Relaxed structures: LiRhS2

Films of LiRhS2 with (10-10) faces were cut to different thicknesses. Each has the bulk's composition, and bare surfaces. The in-plane lattice was held at the bulk's, and all atoms relaxed.

LiRhS2 (P-3m1), relaxed in PBEsol (GPAW):
{"group": "P-3m1", "cell": {"a": 3.565, "c": 5.622}, "sites": [["Li", "1a", 0, 0, 0], ["Rh", "1b", 0, 0, 0.5], ["S", "2d", "1/3", "2/3", 0.2881]]}

The (10-10) surface of LiRhS2 (P-3m1), 6.2 Å film, relaxed in r2SCAN (VASP):
8
Lattice="3.5612 0 0 0 5.6961 0 0 0 18.1459" pbc="T T F"
S 0 1.51 6.658
Rh 1.781 2.713 7.578
Li 1.781 0.012 7.663
S 0 4.016 8.491
S 1.781 1.68 9.655
Li 0 5.684 10.483
Rh 0 2.984 10.567
S 1.781 4.186 11.488

The (10-10) surface of LiRhS2 (P-3m1), 6.2 Å film, relaxed in PBEsol (GPAW):
8
Lattice="3.5651 0 0 0 5.6216 0 0 0 18.1459" pbc="T T F"
S 0 1.528 6.664
Li 1.783 0.004 7.644
Rh 1.783 2.7 7.581
S 0 3.966 8.485
S 1.783 1.656 9.661
Li 0 5.617 10.502
Rh 0 2.921 10.565
S 1.783 4.094 11.482

The (10-10) surface of LiRhS2 (P-3m1), 9.3 Å film, relaxed in r2SCAN (VASP):
12
Lattice="3.5612 0 0 0 5.6961 0 0 0 21.2334" pbc="T T F"
S 0 1.557 6.623
Rh 1.781 2.699 7.591
Li 1.781 5.686 7.586
S 0 4.081 8.528
S 1.781 1.665 9.606
Li 0 0 10.617
Rh 0 2.848 10.617
S 1.781 4.032 11.628
S 0 1.615 12.705
Li 1.781 0.01 13.648
Rh 1.781 2.997 13.643
S 0 4.14 14.611

The (10-10) surface of LiRhS2 (P-3m1), 9.3 Å film, relaxed in PBEsol (GPAW):
12
Lattice="3.5651 0 0 0 5.6216 0 0 0 21.2334" pbc="T T F"
S 0 1.565 6.615
Li 1.783 5.589 7.537
Rh 1.783 2.671 7.584
S 0 4.007 8.516
S 1.783 1.648 9.613
Li 0 0 10.617
Rh 0 2.811 10.617
S 1.783 3.973 11.621
S 0 1.615 12.717
Rh 1.783 2.951 13.649
Li 1.783 0.032 13.696
S 0 4.056 14.619

The (10-10) surface of LiRhS2 (P-3m1), 12.4 Å film, relaxed in r2SCAN (VASP):
16
Lattice="3.5612 0 0 0 5.6961 0 0 0 24.321" pbc="T T F"
S 0 1.557 6.615
Li 1.781 5.688 7.546
Rh 1.781 2.702 7.588
S 0 4.07 8.531
S 1.781 1.666 9.599
Rh 0 2.818 10.608
Li 0 5.634 10.559
S 1.781 4.083 11.638
S 0 1.613 12.683
Rh 1.781 2.878 13.713
Li 1.781 0.062 13.762
S 0 4.03 14.721
S 1.781 1.626 15.79
Rh 0 2.994 16.733
Li 0 0.008 16.775
S 1.781 4.139 17.706

The (10-10) surface of LiRhS2 (P-3m1), 12.4 Å film, relaxed in PBEsol (GPAW):
16
Lattice="3.5651 0 0 0 5.6216 0 0 0 24.321" pbc="T T F"
S 0 1.545 6.62
Li 1.783 5.578 7.538
Rh 1.783 2.665 7.584
S 0 3.99 8.527
S 1.783 1.644 9.601
Rh 0 2.773 10.607
Li 0 5.566 10.573
S 1.783 4.01 11.629
S 0 1.611 12.692
Li 1.783 0.056 13.748
Rh 1.783 2.849 13.714
S 0 3.978 14.72
S 1.783 1.631 15.794
Rh 0 2.956 16.737
Li 0 0.043 16.783
S 1.783 4.077 17.701
